Relaxed structures: Si0.375Ge0.625/Si0.125Ge0.875 on Si0.25Ge0.75(001)

Each layer is strained to the substrate's lattice, and an alloy is one quasirandom cell.

A superlattice of the two layers (Ge69Si27), relaxed in r2SCAN:
96
Lattice="7.9139 0 0 0 7.9139 0 0 0 33.5191" pbc="T T T"
Si 3.952 3.934 0.627
Si 3.981 0.026 0.679
Si 0.006 3.968 0.666
Si 7.891 7.905 0.706
Si 5.93 0.022 2.035
Ge 5.927 3.934 2.012
Ge 1.989 3.987 2.021
Ge 1.987 7.886 2.044
Ge 1.977 1.988 3.424
Si 5.937 1.958 3.39
Si 2.011 5.928 3.441
Ge 5.905 5.958 3.418
Ge 3.993 1.981 4.792
Ge 7.878 1.983 4.804
Ge 0.026 5.931 4.805
Si 3.936 5.932 4.804
Ge 0.006 0.002 6.226
Ge 3.985 3.98 6.206
Ge 7.888 3.955 6.248
Ge 3.952 7.891 6.186
Ge 1.994 0.028 7.645
Ge 1.994 3.93 7.643
Si 5.922 3.965 7.616
Ge 5.922 7.904 7.617
Si 2.011 1.978 9.041
Ge 5.904 2.007 9.007
Ge 2.006 5.937 9.05
Ge 5.905 5.905 9.016
Ge 0.023 1.982 10.406
Si 3.938 1.983 10.408
Si 3.97 5.931 10.431
Ge 7.898 5.933 10.431
Si 3.985 0.004 11.737
Si 3.956 3.953 11.744
Si 7.888 0.002 11.784
Si 0.001 3.956 11.782
Si 5.925 0.026 13.11
Ge 5.93 3.927 13.135
Ge 1.985 3.988 13.132
Ge 1.991 7.882 13.107
Si 5.934 1.938 14.495
Ge 1.979 1.969 14.507
Si 2.003 5.945 14.529
Ge 5.911 5.974 14.511
Ge 7.886 1.937 15.902
Ge 3.984 1.963 15.887
Si 3.933 5.948 15.882
Ge 0.027 5.974 15.91
Si 0.025 0.004 17.327
Ge 3.962 3.987 17.261
Ge 7.906 3.95 17.291
Ge 3.928 7.883 17.302
Si 1.958 0.005 18.688
Ge 1.985 3.95 18.693
Ge 5.925 3.965 18.706
Ge 5.955 7.906 18.688
Ge 2.007 1.949 20.104
Ge 5.904 1.974 20.12
Ge 5.941 5.94 20.124
Ge 1.969 5.963 20.084
Ge 0.002 1.976 21.512
Si 3.952 1.972 21.516
Ge 0.007 5.938 21.54
Ge 3.946 5.944 21.518
Ge 3.955 0.03 22.919
Ge 0.004 3.946 22.949
Ge 3.951 3.929 22.914
Ge 0 0.012 22.952
Ge 1.987 0.013 24.36
Ge 5.925 0.011 24.359
Ge 1.984 3.945 24.365
Ge 5.929 3.946 24.365
Ge 2.004 1.975 25.805
Ge 5.911 1.971 25.811
Ge 1.979 5.939 25.77
Ge 5.935 5.943 25.778
Ge 0.006 1.949 27.215
Si 3.952 1.974 27.195
Ge 3.953 5.94 27.194
Ge 0.005 5.966 27.215
Si 0.027 0.006 28.624
Ge 3.93 0.03 28.599
Ge 3.954 3.928 28.581
Ge 0.003 3.952 28.61
Si 1.959 0.008 29.987
Ge 5.957 0.014 29.985
Ge 1.986 3.948 30.025
Ge 5.927 3.943 30.014
Ge 1.998 1.937 31.422
Ge 5.916 1.97 31.45
Ge 5.933 5.944 31.397
Ge 1.98 5.976 31.393
Si 3.949 1.962 32.831
Ge 7.908 5.948 32.827
Ge 3.962 5.955 32.827
Ge 0.009 1.968 32.854
